Relaxed surfaces of Pd3Te (I-4)

Miller indices refer to the conventional cell with roughly a = 10.4 Å, c = 5.2 Å. A slab's termination, or an adsorbate's site, needn't be the most stable one. Unless it was free, the lattice is the bulk crystal's, which may come from another functional.

A (110) slab (24 Pd and 8 Te atoms), relaxed in RPBE with the first 12 atoms held:
32
Lattice="5.2577 0 0 2.6289 7.4612 0 0 0 27.706" pbc="T T F"
Pd 2.447 4.01 11.499
Te 4.076 6.121 11.901
Te 3.811 1.952 12.512
Pd 6.694 6.653 12.597
Pd 1.192 1.256 13.044
Pd 5.357 4.058 13.105
Pd 2.728 3.404 14.601
Pd 3.821 6.205 14.662
Pd 4.065 0.809 15.109
Te 6.439 5.51 15.194
Te 1.447 1.341 15.805
Pd 5.076 3.452 16.207
Pd 6.335 6.139 7.392
Te 3.726 5.417 7.536
Pd 5.427 3.37 7.579
Pd 1.404 0.631 7.893
Te 4.038 1.235 8.157
Pd 2.601 3.376 8.814
Pd 2.5 6.45 9.794
Pd 5.261 5.003 9.886
Pd 5.414 2.182 10.342
Pd 2.67 0.694 10.45
Pd 5.299 6.767 17.256
Pd 2.785 5.279 17.364
Pd 2.632 2.458 17.82
Pd 5.129 1.011 17.912
Pd 5.23 4.085 18.892
Te 6.667 6.226 19.549
Pd 4.033 6.83 19.813
Pd 2.798 4.091 20.127
Te 1.098 2.045 20.17
Pd 3.706 1.322 20.314

A (110) slab (24 Pd and 8 Te atoms), relaxed in RPBE with the first 16 atoms held:
32
Lattice="5.2577 0 0 2.6289 7.4612 0 0 0 27.706" pbc="T T F"
Pd 6.335 6.139 6.142
Pd 5.427 3.37 6.329
Te 3.726 5.417 6.286
Pd 1.404 0.631 6.643
Te 4.038 1.235 6.907
Pd 2.601 3.376 7.564
Pd 2.5 6.45 8.544
Pd 5.261 5.003 8.636
Pd 5.414 2.182 9.092
Pd 2.67 0.694 9.2
Pd 2.447 4.01 10.249
Te 4.076 6.121 10.651
Te 3.811 1.952 11.262
Pd 6.694 6.653 11.347
Pd 1.192 1.256 11.794
Pd 5.357 4.058 11.855
Pd 2.645 3.392 13.31
Pd 3.897 6.203 13.462
Pd 4.03 0.837 13.795
Te 6.515 5.54 14.022
Te 1.382 1.349 14.556
Pd 4.978 3.539 14.851
Pd 5.356 6.886 16.045
Pd 2.817 5.43 16.186
Pd 2.566 2.581 16.519
Pd 5.075 1.155 16.654
Pd 5.234 4.177 17.543
Te 6.62 6.287 18.382
Pd 3.984 6.942 18.555
Te 1.056 2.158 18.894
Pd 2.823 4.163 18.86
Pd 3.659 1.402 19.042

A (110) slab with H added as an adsorbate (1 H, 48 Pd and 16 Te atoms), relaxed in RPBE with the first 32 atoms held:
65
Lattice="2.6289 7.4612 0 -10.5155 0 0 0 0 27.706" pbc="T T F"
Pd -4.181 6.139 6.142
Pd 1.077 6.139 6.142
Pd -5.089 3.37 6.329
Pd 0.169 3.37 6.329
Te -6.789 5.417 6.286
Te -1.531 5.417 6.286
Pd -9.111 0.631 6.643
Pd -3.854 0.631 6.643
Te -6.478 1.235 6.907
Te -1.22 1.235 6.907
Pd -7.914 3.376 7.564
Pd -2.657 3.376 7.564
Pd -8.016 6.45 8.544
Pd -2.758 6.45 8.544
Pd -5.254 5.003 8.636
Pd 0.003 5.003 8.636
Pd -5.102 2.182 9.092
Pd 0.156 2.182 9.092
Pd -7.846 0.694 9.2
Pd -2.588 0.694 9.2
Pd -8.068 4.01 10.249
Pd -2.811 4.01 10.249
Te -6.439 6.121 10.651
Te -1.182 6.121 10.651
Te -6.705 1.952 11.262
Te -1.447 1.952 11.262
Pd -3.821 6.653 11.347
Pd 1.436 6.653 11.347
Pd -9.323 1.256 11.794
Pd -4.065 1.256 11.794
Pd -5.159 4.058 11.855
Pd 0.099 4.058 11.855
Pd -7.917 3.434 13.204
Pd -6.679 6.198 13.248
Pd -2.708 3.365 13.252
Pd -1.194 6.231 13.276
Pd -0.933 0.965 13.894
Pd -6.046 1.149 13.923
Te -3.838 5.695 14.058
Te 1.345 5.606 14.264
Te -8.768 1.287 14.709
Pd -0.447 3.805 14.801
Pd -5.674 4.048 14.83
Te -3.53 1.301 14.903
Pd -1.925 6.143 15.904
Pd -8.232 3.619 16.047
Pd -7.196 6.318 15.95
Pd -3.07 3.596 16.103
Pd -4.509 7.183 16.29
Pd 0.654 7.149 16.462
Pd 0.004 1.751 16.64
Pd -5.53 2.022 16.698
Pd -0.412 4.517 17.587
Pd -5.662 4.769 17.707
Pd -7.918 1.743 18.116
Pd -2.268 1.877 18.292
Pd -1.858 7.422 18.348
Pd -2.933 4.722 18.607
Pd -7.29 7.165 18.616
Pd -8.354 4.49 18.675
H -6.878 5.4 18.917
Te -4.407 6.868 19.02
Te -4.676 2.705 19.093
Te 0.576 6.601 19.122
Te 0.267 2.536 19.209

A (110) slab with H added as an adsorbate (1 H, 48 Pd and 16 Te atoms), relaxed in RPBE with the first 32 atoms held:
65
Lattice="2.6289 7.4612 0 -10.5155 0 0 0 0 27.706" pbc="T T F"
Pd -4.181 6.139 6.142
Pd 1.077 6.139 6.142
Pd -5.089 3.37 6.329
Pd 0.169 3.37 6.329
Te -6.789 5.417 6.286
Te -1.531 5.417 6.286
Pd -9.111 0.631 6.643
Pd -3.854 0.631 6.643
Te -6.478 1.235 6.907
Te -1.22 1.235 6.907
Pd -7.914 3.376 7.564
Pd -2.657 3.376 7.564
Pd -8.016 6.45 8.544
Pd -2.758 6.45 8.544
Pd -5.254 5.003 8.636
Pd 0.003 5.003 8.636
Pd -5.102 2.182 9.092
Pd 0.156 2.182 9.092
Pd -7.846 0.694 9.2
Pd -2.588 0.694 9.2
Pd -8.068 4.01 10.249
Pd -2.811 4.01 10.249
Te -6.439 6.121 10.651
Te -1.182 6.121 10.651
Te -6.705 1.952 11.262
Te -1.447 1.952 11.262
Pd -3.821 6.653 11.347
Pd 1.436 6.653 11.347
Pd -9.323 1.256 11.794
Pd -4.065 1.256 11.794
Pd -5.159 4.058 11.855
Pd 0.099 4.058 11.855
Pd -2.607 3.458 13.19
Pd -6.594 6.216 13.236
Pd -1.311 6.187 13.231
Pd -8.005 3.341 13.326
Pd -6.068 1.186 13.876
Te -3.938 5.671 14.087
Te 1.346 5.707 14.092
Pd -0.467 1.221 14.172
Te -3.445 1.461 14.816
Pd -0.446 3.985 14.897
Pd -5.804 4.052 14.951
Te -8.512 1.31 15.254
Pd -2.063 6.718 15.775
Pd -7.248 6.358 15.86
Pd -3.077 3.816 16.043
Pd -8.42 3.783 16.158
Pd 0.697 7.265 16.379
Pd -5.498 1.89 16.62
Pd -4.632 6.48 16.677
Pd -0.245 2.1 17.087
Pd -0.864 5.007 17.474
Pd -6.27 4.457 17.864
Pd -7.922 1.585 18.068
Pd -2.976 1.741 18.169
H -9.702 1.274 18.268
Pd -7.527 7.01 18.488
Pd -2.434 7.178 18.575
Pd -8.962 4.322 18.774
Pd -3.46 4.428 18.762
Te 0.393 6.743 19.048
Te -5.426 2.401 19.238
Te -1.078 3.238 19.339
Te -5.016 6.542 19.335

A (110) slab with H added as an adsorbate (1 H, 48 Pd and 16 Te atoms), relaxed in RPBE with the first 32 atoms held:
65
Lattice="2.6289 7.4612 0 -10.5155 0 0 0 0 27.706" pbc="T T F"
Pd -4.181 6.139 6.142
Pd 1.077 6.139 6.142
Pd -5.089 3.37 6.329
Pd 0.169 3.37 6.329
Te -6.789 5.417 6.286
Te -1.531 5.417 6.286
Pd -9.111 0.631 6.643
Pd -3.854 0.631 6.643
Te -6.478 1.235 6.907
Te -1.22 1.235 6.907
Pd -7.914 3.376 7.564
Pd -2.657 3.376 7.564
Pd -8.016 6.45 8.544
Pd -2.758 6.45 8.544
Pd -5.254 5.003 8.636
Pd 0.003 5.003 8.636
Pd -5.102 2.182 9.092
Pd 0.156 2.182 9.092
Pd -7.846 0.694 9.2
Pd -2.588 0.694 9.2
Pd -8.068 4.01 10.249
Pd -2.811 4.01 10.249
Te -6.439 6.121 10.651
Te -1.182 6.121 10.651
Te -6.705 1.952 11.262
Te -1.447 1.952 11.262
Pd -3.821 6.653 11.347
Pd 1.436 6.653 11.347
Pd -9.323 1.256 11.794
Pd -4.065 1.256 11.794
Pd -5.159 4.058 11.855
Pd 0.099 4.058 11.855
Pd -7.711 3.391 13.321
Pd -2.455 3.399 13.284
Pd -6.868 6.245 13.326
Pd -1.604 6.229 13.33
Pd -6.957 0.637 13.851
Pd -1.721 0.635 13.861
Te -4.219 5.324 13.989
Te 1.038 5.324 14.001
Te -4.289 1.228 14.706
Te -9.541 1.273 14.684
Pd -0.887 4.642 15.597
Pd -6.162 4.661 15.567
Pd -8.774 3.518 15.947
Pd -3.496 3.484 15.893
Pd -2.972 6.472 15.964
Pd 2.286 6.506 15.958
Pd -6.276 2.045 16.417
Pd -0.97 1.996 16.482
Pd -0.342 7.322 16.597
Pd -5.596 7.363 16.554
Pd -4.725 4.839 18.028
Pd -2.167 4.749 18.116
Pd -7.391 4.797 18.146
Pd 0.495 4.827 18.15
Pd -8.831 2.036 18.309
Pd -3.533 2.039 18.281
Pd -5.976 0.038 18.5
Pd 1.941 7.42 18.575
Te -6.074 2.708 19.029
H 1.825 5.63 19.028
Te -0.891 2.669 19.086
Te -5.918 6.883 19.22
Te -0.875 6.858 19.238

A (110) slab (48 Pd and 16 Te atoms), relaxed in RPBE with the first 32 atoms held:
64
Lattice="2.6289 7.4612 0 -10.5155 0 0 0 0 27.706" pbc="T T F"
Pd -4.181 6.139 6.142
Pd 1.077 6.139 6.142
Pd -5.089 3.37 6.329
Pd 0.169 3.37 6.329
Te -6.789 5.417 6.286
Te -1.531 5.417 6.286
Pd -9.111 0.631 6.643
Pd -3.854 0.631 6.643
Te -6.478 1.235 6.907
Te -1.22 1.235 6.907
Pd -7.914 3.376 7.564
Pd -2.657 3.376 7.564
Pd -8.016 6.45 8.544
Pd -2.758 6.45 8.544
Pd -5.254 5.003 8.636
Pd 0.003 5.003 8.636
Pd -5.102 2.182 9.092
Pd 0.156 2.182 9.092
Pd -7.846 0.694 9.2
Pd -2.588 0.694 9.2
Pd -8.068 4.01 10.249
Pd -2.811 4.01 10.249
Te -6.439 6.121 10.651
Te -1.182 6.121 10.651
Te -6.705 1.952 11.262
Te -1.447 1.952 11.262
Pd -3.821 6.653 11.347
Pd 1.436 6.653 11.347
Pd -9.323 1.256 11.794
Pd -4.065 1.256 11.794
Pd -5.159 4.058 11.855
Pd 0.099 4.058 11.855
Pd -7.923 3.429 13.203
Pd -2.706 3.367 13.241
Pd -6.673 6.192 13.253
Pd -1.215 6.223 13.282
Pd -0.915 0.968 13.891
Pd -6.052 1.125 13.915
Te -3.844 5.682 14.072
Te 1.346 5.611 14.259
Te -8.763 1.286 14.713
Pd -0.453 3.823 14.8
Pd -5.678 4.02 14.823
Te -3.519 1.283 14.87
Pd -1.939 6.148 15.926
Pd -8.244 3.619 16.041
Pd -7.209 6.311 15.964
Pd -3.053 3.568 16.089
Pd -4.527 7.167 16.299
Pd 0.65 7.163 16.461
Pd -0.018 1.776 16.623
Pd -5.493 1.97 16.667
Pd -0.387 4.547 17.594
Pd -5.681 4.723 17.65
Pd -7.858 1.758 18.128
Pd -2.267 1.865 18.313
Pd -1.889 7.396 18.399
Pd -8.274 4.536 18.624
Pd -2.951 4.712 18.575
Pd -7.298 7.235 18.586
Te -4.549 6.78 19.021
Te -4.716 2.699 19.071
Te 0.61 6.597 19.119
Te 0.321 2.569 19.176

A (110) slab with S added as an adsorbate (48 Pd, 1 S and 16 Te atoms), relaxed in RPBE with the first 32 atoms held:
65
Lattice="2.6289 7.4612 0 -10.5155 0 0 0 0 27.706" pbc="T T F"
Pd -4.181 6.139 6.142
Pd 1.077 6.139 6.142
Pd -5.089 3.37 6.329
Pd 0.169 3.37 6.329
Te -6.789 5.417 6.286
Te -1.531 5.417 6.286
Pd -9.111 0.631 6.643
Pd -3.854 0.631 6.643
Te -6.478 1.235 6.907
Te -1.22 1.235 6.907
Pd -7.914 3.376 7.564
Pd -2.657 3.376 7.564
Pd -8.016 6.45 8.544
Pd -2.758 6.45 8.544
Pd -5.254 5.003 8.636
Pd 0.003 5.003 8.636
Pd -5.102 2.182 9.092
Pd 0.156 2.182 9.092
Pd -7.846 0.694 9.2
Pd -2.588 0.694 9.2
Pd -8.068 4.01 10.249
Pd -2.811 4.01 10.249
Te -6.439 6.121 10.651
Te -1.182 6.121 10.651
Te -6.705 1.952 11.262
Te -1.447 1.952 11.262
Pd -3.821 6.653 11.347
Pd 1.436 6.653 11.347
Pd -9.323 1.256 11.794
Pd -4.065 1.256 11.794
Pd -5.159 4.058 11.855
Pd 0.099 4.058 11.855
Pd -2.53 3.328 13.306
Pd -7.648 3.318 13.431
Pd -6.616 6.242 13.423
Pd -1.435 6.206 13.353
Te 1.328 5.478 13.82
Pd -6.41 0.741 13.931
Pd -1.142 0.795 13.857
Te -4.066 5.436 13.942
Te -9.048 1.272 14.706
Te -3.816 1.291 14.686
Pd -0.049 3.467 14.819
Pd -5.351 3.44 15.275
Pd -2.388 4.792 15.793
Pd 0.013 6.379 15.86
Pd -7.866 4.685 16.013
Pd -5.332 6.36 16.044
Pd -1.963 2.161 16.382
Pd -5.233 0.008 16.594
Pd -0.023 0.108 16.594
Pd -7.372 1.783 16.629
Pd 0.598 2.865 17.591
Pd -4.786 2.435 18.081
Pd -3.807 5.135 18.131
Pd -2.883 0.345 18.28
Pd -1.049 5.138 18.296
Te 1.542 5.712 18.289
Pd -7.299 3.69 18.671
Pd -6.227 6.233 18.755
Te -1.906 2.753 18.998
Te -8.354 1.326 19.202
Te -2.62 7.222 19.202
Pd -0.34 0.659 19.378
S -5.278 4.182 19.615

A (110) slab with O added as an adsorbate (1 O, 48 Pd and 16 Te atoms), relaxed in RPBE with the first 32 atoms held:
65
Lattice="2.6289 7.4612 0 -10.5155 0 0 0 0 27.706" pbc="T T F"
Pd -4.181 6.139 6.142
Pd 1.077 6.139 6.142
Pd -5.089 3.37 6.329
Pd 0.169 3.37 6.329
Te -6.789 5.417 6.286
Te -1.531 5.417 6.286
Pd -9.111 0.631 6.643
Pd -3.854 0.631 6.643
Te -6.478 1.235 6.907
Te -1.22 1.235 6.907
Pd -7.914 3.376 7.564
Pd -2.657 3.376 7.564
Pd -8.016 6.45 8.544
Pd -2.758 6.45 8.544
Pd -5.254 5.003 8.636
Pd 0.003 5.003 8.636
Pd -5.102 2.182 9.092
Pd 0.156 2.182 9.092
Pd -7.846 0.694 9.2
Pd -2.588 0.694 9.2
Pd -8.068 4.01 10.249
Pd -2.811 4.01 10.249
Te -6.439 6.121 10.651
Te -1.182 6.121 10.651
Te -6.705 1.952 11.262
Te -1.447 1.952 11.262
Pd -3.821 6.653 11.347
Pd 1.436 6.653 11.347
Pd -9.323 1.256 11.794
Pd -4.065 1.256 11.794
Pd -5.159 4.058 11.855
Pd 0.099 4.058 11.855
Pd -7.877 3.342 13.307
Pd -2.61 3.361 13.291
Pd -6.513 6.281 13.494
Pd -1.221 6.322 13.549
Pd -6.53 0.786 13.814
Pd -1.348 0.762 13.756
Te -3.86 5.556 13.974
Te 1.418 5.553 14.06
Te -9.258 1.335 14.626
Te -3.963 1.421 14.651
Pd -0.186 3.579 14.696
Pd -5.486 3.625 14.817
Pd -2.387 4.917 16.103
Pd -5.114 6.441 16.125
Pd -1.967 1.973 16.215
Pd 0.164 6.474 16.204
Pd -7.411 2.033 16.279
Pd -7.677 4.942 16.266
Pd -5.092 0.524 16.843
Pd -10.033 0.753 17.13
Pd 0.002 3.594 17.477
Pd -5.392 3.407 17.685
Te -3.863 5.508 18.301
Te 1.406 5.579 18.489
Pd -2.543 3.305 18.605
Pd -1.851 0.66 18.716
Pd -6.498 6.022 18.665
Pd -1.29 6.134 18.666
Pd -7.966 3.201 18.751
Pd -6.995 0.631 18.889
Te -4.411 1.433 19.267
Te 0.478 1.801 19.58
O -8.828 0.24 20.06

A (110) slab with O added as an adsorbate (1 O, 48 Pd and 16 Te atoms), relaxed in RPBE with the first 32 atoms held:
65
Lattice="2.6289 7.4612 0 -10.5155 0 0 0 0 27.706" pbc="T T F"
Pd -4.181 6.139 6.142
Pd 1.077 6.139 6.142
Pd -5.089 3.37 6.329
Pd 0.169 3.37 6.329
Te -6.789 5.417 6.286
Te -1.531 5.417 6.286
Pd -9.111 0.631 6.643
Pd -3.854 0.631 6.643
Te -6.478 1.235 6.907
Te -1.22 1.235 6.907
Pd -7.914 3.376 7.564
Pd -2.657 3.376 7.564
Pd -8.016 6.45 8.544
Pd -2.758 6.45 8.544
Pd -5.254 5.003 8.636
Pd 0.003 5.003 8.636
Pd -5.102 2.182 9.092
Pd 0.156 2.182 9.092
Pd -7.846 0.694 9.2
Pd -2.588 0.694 9.2
Pd -8.068 4.01 10.249
Pd -2.811 4.01 10.249
Te -6.439 6.121 10.651
Te -1.182 6.121 10.651
Te -6.705 1.952 11.262
Te -1.447 1.952 11.262
Pd -3.821 6.653 11.347
Pd 1.436 6.653 11.347
Pd -9.323 1.256 11.794
Pd -4.065 1.256 11.794
Pd -5.159 4.058 11.855
Pd 0.099 4.058 11.855
Pd -7.873 3.413 13.295
Pd -2.61 3.438 13.287
Pd -6.614 6.171 13.431
Pd -1.237 6.213 13.44
Pd -6.412 0.924 13.747
Pd -1.198 0.832 13.795
Te -3.931 5.634 14.076
Te 1.302 5.542 14.173
Te -3.796 1.351 14.52
Te -9.121 1.33 14.576
Pd -0.262 3.496 14.83
Pd -5.475 3.635 14.855
Pd -4.999 7.087 16.031
Pd -2.223 5.492 16.091
Pd -7.518 5.645 16.222
Pd 0.23 7.05 16.189
Pd -7.848 2.775 16.317
Pd -2.646 2.676 16.427
Pd -5.391 1.249 16.541
Pd -0.105 1.276 16.83
Pd 0.329 4.319 17.438
Pd -4.864 4.637 17.413
Te 1.512 6.44 18.538
Pd -6.276 6.955 18.516
Pd -1.427 7.052 18.507
Te -4.273 2.375 18.705
Pd -7.374 4.17 18.706
Pd -2.167 4.291 18.656
Te -9.211 2.231 18.828
Pd -6.72 1.303 18.951
Pd -1.841 1.545 19.126
Te -3.849 6.17 19.398
O -0.071 2.072 20.196

A (110) slab with O added as an adsorbate (1 O, 48 Pd and 16 Te atoms), relaxed in RPBE with the first 32 atoms held:
65
Lattice="2.6289 7.4612 0 -10.5155 0 0 0 0 27.706" pbc="T T F"
Pd -4.181 6.139 6.142
Pd 1.077 6.139 6.142
Pd -5.089 3.37 6.329
Pd 0.169 3.37 6.329
Te -6.789 5.417 6.286
Te -1.531 5.417 6.286
Pd -9.111 0.631 6.643
Pd -3.854 0.631 6.643
Te -6.478 1.235 6.907
Te -1.22 1.235 6.907
Pd -7.914 3.376 7.564
Pd -2.657 3.376 7.564
Pd -8.016 6.45 8.544
Pd -2.758 6.45 8.544
Pd -5.254 5.003 8.636
Pd 0.003 5.003 8.636
Pd -5.102 2.182 9.092
Pd 0.156 2.182 9.092
Pd -7.846 0.694 9.2
Pd -2.588 0.694 9.2
Pd -8.068 4.01 10.249
Pd -2.811 4.01 10.249
Te -6.439 6.121 10.651
Te -1.182 6.121 10.651
Te -6.705 1.952 11.262
Te -1.447 1.952 11.262
Pd -3.821 6.653 11.347
Pd 1.436 6.653 11.347
Pd -9.323 1.256 11.794
Pd -4.065 1.256 11.794
Pd -5.159 4.058 11.855
Pd 0.099 4.058 11.855
Pd -2.642 3.453 13.184
Pd -7.952 3.344 13.259
Pd -1.337 6.214 13.301
Pd -6.211 6.326 13.33
Pd -6.213 0.92 13.882
Pd -0.823 1.164 13.876
Te 1.572 5.716 14.041
Te -3.777 5.6 14.388
Te -3.51 1.257 14.687
Pd -5.609 3.795 14.729
Pd -0.242 3.994 14.759
Te -8.786 1.249 14.877
Pd -2.811 3.549 15.995
Pd -7.102 6.051 15.963
Pd -8.104 3.431 16.148
Pd -1.849 6.26 16.087
Pd 0.825 7.157 16.241
Pd -4.553 7.196 16.488
Pd -5.225 1.788 16.596
Pd -0.238 1.977 16.668
Pd -5.378 4.508 17.541
Pd -0.13 4.687 17.59
Pd -2.569 1.696 18.061
Pd -9.597 0.014 18.382
Pd -7.223 1.758 18.546
Pd -2.753 4.554 18.544
Pd -7.931 4.734 18.559
Pd -2.012 7.314 18.668
Te 0.864 2.703 18.995
Te 0.849 6.784 18.958
Te -4.735 2.609 19.233
Te -4.542 6.5 19.16
O 0.138 2.728 20.696

A (110) slab with O added as an adsorbate (1 O, 48 Pd and 16 Te atoms), relaxed in RPBE with the first 32 atoms held:
65
Lattice="2.6289 7.4612 0 -10.5155 0 0 0 0 27.706" pbc="T T F"
Pd -4.181 6.139 6.142
Pd 1.077 6.139 6.142
Pd -5.089 3.37 6.329
Pd 0.169 3.37 6.329
Te -6.789 5.417 6.286
Te -1.531 5.417 6.286
Pd -9.111 0.631 6.643
Pd -3.854 0.631 6.643
Te -6.478 1.235 6.907
Te -1.22 1.235 6.907
Pd -7.914 3.376 7.564
Pd -2.657 3.376 7.564
Pd -8.016 6.45 8.544
Pd -2.758 6.45 8.544
Pd -5.254 5.003 8.636
Pd 0.003 5.003 8.636
Pd -5.102 2.182 9.092
Pd 0.156 2.182 9.092
Pd -7.846 0.694 9.2
Pd -2.588 0.694 9.2
Pd -8.068 4.01 10.249
Pd -2.811 4.01 10.249
Te -6.439 6.121 10.651
Te -1.182 6.121 10.651
Te -6.705 1.952 11.262
Te -1.447 1.952 11.262
Pd -3.821 6.653 11.347
Pd 1.436 6.653 11.347
Pd -9.323 1.256 11.794
Pd -4.065 1.256 11.794
Pd -5.159 4.058 11.855
Pd 0.099 4.058 11.855
Pd -7.743 3.293 13.301
Pd -6.594 6.253 13.316
Pd -1.335 6.255 13.35
Pd -2.423 3.26 13.385
Pd -1.101 0.733 13.918
Pd -6.354 0.766 13.898
Te -3.987 5.414 13.859
Te 1.227 5.434 13.932
Te -9.028 1.297 14.731
Te -3.803 1.295 14.786
Pd -7.408 4.823 15.628
Pd 0.353 3.585 15.708
Pd -2.22 4.908 15.721
Pd -4.748 3.631 15.816
Pd -5.168 6.519 15.893
Pd 0.034 6.573 16
Pd -7.147 2.186 16.456
Pd -10.479 0.01 16.61
Pd -2.012 2.229 16.552
Pd -5.23 0.063 16.803
Pd 1.61 4.914 17.933
Pd -6.198 4.855 18.124
Pd -0.957 4.852 18.183
Pd -3.622 5.168 18.161
Pd -7.943 0.191 18.357
Pd 0.303 2.175 18.354
Pd -4.794 2.316 18.352
Pd -2.275 0.225 18.56
Te -7.637 2.821 19.053
Te -2.309 2.863 19.157
Te -7.673 6.865 19.248
Te -2.785 7.303 19.45
O -0.962 6.394 19.69

A (110) slab (48 Pd and 16 Te atoms), relaxed in RPBE with the first 32 atoms held:
64
Lattice="2.6289 7.4612 0 -10.5155 0 0 0 0 27.706" pbc="T T F"
Pd -4.181 6.139 6.142
Pd 1.077 6.139 6.142
Pd -5.089 3.37 6.329
Pd 0.169 3.37 6.329
Te -6.789 5.417 6.286
Te -1.531 5.417 6.286
Pd -9.111 0.631 6.643
Pd -3.854 0.631 6.643
Te -6.478 1.235 6.907
Te -1.22 1.235 6.907
Pd -7.914 3.376 7.564
Pd -2.657 3.376 7.564
Pd -8.016 6.45 8.544
Pd -2.758 6.45 8.544
Pd -5.254 5.003 8.636
Pd 0.003 5.003 8.636
Pd -5.102 2.182 9.092
Pd 0.156 2.182 9.092
Pd -7.846 0.694 9.2
Pd -2.588 0.694 9.2
Pd -8.068 4.01 10.249
Pd -2.811 4.01 10.249
Te -6.439 6.121 10.651
Te -1.182 6.121 10.651
Te -6.705 1.952 11.262
Te -1.447 1.952 11.262
Pd -3.821 6.653 11.347
Pd 1.436 6.653 11.347
Pd -9.323 1.256 11.794
Pd -4.065 1.256 11.794
Pd -5.159 4.058 11.855
Pd 0.099 4.058 11.855
Pd -7.86 3.421 13.306
Pd -2.63 3.435 13.287
Pd -6.625 6.171 13.445
Pd -1.333 6.19 13.464
Pd -1.186 0.837 13.798
Pd -6.422 0.875 13.765
Te -3.999 5.591 14.123
Te 1.265 5.56 14.115
Te -9.078 1.341 14.523
Te -3.798 1.341 14.515
Pd -0.259 3.506 14.779
Pd -5.53 3.591 14.903
Pd -5.089 7.073 16.081
Pd -7.601 5.546 16.202
Pd -2.343 5.545 16.162
Pd 0.193 7.003 16.176
Pd -7.938 2.701 16.409
Pd -2.644 2.705 16.401
Pd -5.404 1.196 16.525
Pd -0.095 1.188 16.635
Pd 0.072 4.264 17.427
Pd -4.988 4.608 17.484
Te 1.345 6.283 18.57
Pd -6.479 6.958 18.558
Pd -1.502 7.003 18.571
Te -4.247 2.287 18.683
Pd -7.48 4.16 18.729
Pd -2.336 4.253 18.728
Pd -6.835 1.271 18.831
Te -9.386 2.223 18.803
Pd -1.675 1.451 18.868
Te -4.006 6.168 19.436

A (110) slab with O2H added as an adsorbate (1 H, 2 O, 48 Pd and 16 Te atoms), relaxed in RPBE with the first 32 atoms held:
67
Lattice="2.6289 7.4612 0 -10.5155 0 0 0 0 27.706" pbc="T T F"
Pd -4.181 6.139 6.142
Pd 1.077 6.139 6.142
Pd -5.089 3.37 6.329
Pd 0.169 3.37 6.329
Te -6.789 5.417 6.286
Te -1.531 5.417 6.286
Pd -9.111 0.631 6.643
Pd -3.854 0.631 6.643
Te -6.478 1.235 6.907
Te -1.22 1.235 6.907
Pd -7.914 3.376 7.564
Pd -2.657 3.376 7.564
Pd -8.016 6.45 8.544
Pd -2.758 6.45 8.544
Pd -5.254 5.003 8.636
Pd 0.003 5.003 8.636
Pd -5.102 2.182 9.092
Pd 0.156 2.182 9.092
Pd -7.846 0.694 9.2
Pd -2.588 0.694 9.2
Pd -8.068 4.01 10.249
Pd -2.811 4.01 10.249
Te -6.439 6.121 10.651
Te -1.182 6.121 10.651
Te -6.705 1.952 11.262
Te -1.447 1.952 11.262
Pd -3.821 6.653 11.347
Pd 1.436 6.653 11.347
Pd -9.323 1.256 11.794
Pd -4.065 1.256 11.794
Pd -5.159 4.058 11.855
Pd 0.099 4.058 11.855
Pd -7.89 3.352 13.296
Pd -2.54 3.362 13.316
Pd -1.349 6.249 13.391
Pd -6.542 6.253 13.541
Pd -6.63 0.75 13.824
Pd -1.093 0.836 13.77
Te -3.976 5.48 14.028
Te 1.347 5.59 13.968
Te -4.04 1.397 14.553
Te -9.101 1.299 14.73
Pd -0.058 3.565 14.782
Pd -5.671 3.678 14.948
Pd -2.208 5.028 15.896
Pd 0.005 6.879 15.924
Pd -2.108 2.216 16.07
Pd -7.777 5.671 16.278
Pd -5.028 6.568 16.266
Pd -8.186 2.966 16.516
Pd -5.766 1.298 16.562
Pd 0.242 0.89 17.068
Pd -0.33 3.646 17.733
Pd -5.865 4.031 17.73
Pd -1.868 6.71 18.116
Pd -3.079 3.738 18.182
Te 0.853 5.913 18.245
Pd -7.674 1.031 18.533
Pd -2.197 1.056 18.598
Te -4.367 5.944 18.816
Te -4.832 1.849 19.01
Pd -7.088 6.472 19.122
Pd -8.285 3.766 19.237
Te 0.434 1.808 19.577
O -7.585 5.133 20.845
O -6.452 4.625 21.637
H -6.533 5.203 22.42

A (110) slab with O2H added as an adsorbate (1 H, 2 O, 48 Pd and 16 Te atoms), relaxed in RPBE with the first 32 atoms held:
67
Lattice="2.6289 7.4612 0 -10.5155 0 0 0 0 27.706" pbc="T T F"
Pd -4.181 6.139 6.142
Pd 1.077 6.139 6.142
Pd -5.089 3.37 6.329
Pd 0.169 3.37 6.329
Te -6.789 5.417 6.286
Te -1.531 5.417 6.286
Pd -9.111 0.631 6.643
Pd -3.854 0.631 6.643
Te -6.478 1.235 6.907
Te -1.22 1.235 6.907
Pd -7.914 3.376 7.564
Pd -2.657 3.376 7.564
Pd -8.016 6.45 8.544
Pd -2.758 6.45 8.544
Pd -5.254 5.003 8.636
Pd 0.003 5.003 8.636
Pd -5.102 2.182 9.092
Pd 0.156 2.182 9.092
Pd -7.846 0.694 9.2
Pd -2.588 0.694 9.2
Pd -8.068 4.01 10.249
Pd -2.811 4.01 10.249
Te -6.439 6.121 10.651
Te -1.182 6.121 10.651
Te -6.705 1.952 11.262
Te -1.447 1.952 11.262
Pd -3.821 6.653 11.347
Pd 1.436 6.653 11.347
Pd -9.323 1.256 11.794
Pd -4.065 1.256 11.794
Pd -5.159 4.058 11.855
Pd 0.099 4.058 11.855
Pd -7.799 3.378 13.311
Pd -2.62 3.371 13.279
Pd -6.488 6.258 13.405
Pd -1.245 6.237 13.522
Pd -6.382 0.844 13.774
Pd -1.31 0.806 13.82
Te 1.353 5.538 14.003
Te -3.845 5.594 14.049
Te -9.22 1.378 14.554
Te -3.838 1.282 14.69
Pd -5.304 3.572 14.751
Pd -0.29 3.638 14.835
Pd -7.435 5.111 15.907
Pd -5.168 6.903 15.994
Pd -7.363 2.295 16.097
Pd 0.255 6.65 16.205
Pd -2.777 2.989 16.34
Pd -2.457 5.719 16.372
Pd -0.405 1.299 16.577
Pd -4.997 0.971 17.038
Pd -5.474 3.765 17.645
Pd -0.435 4.07 17.603
Pd -7.028 6.764 18.178
Pd -8.186 3.846 18.264
Te -4.331 6.009 18.355
Pd -2.393 1.115 18.477
Pd -7.388 1.156 18.631
Te 0.948 6.031 18.747
Te 0.499 1.948 19.01
Pd -2.878 3.835 19.013
Pd -1.729 6.493 19.133
Te -4.781 1.945 19.514
O -1.887 6.047 21.17
O -2.372 4.688 21.393
H -1.548 4.23 21.657
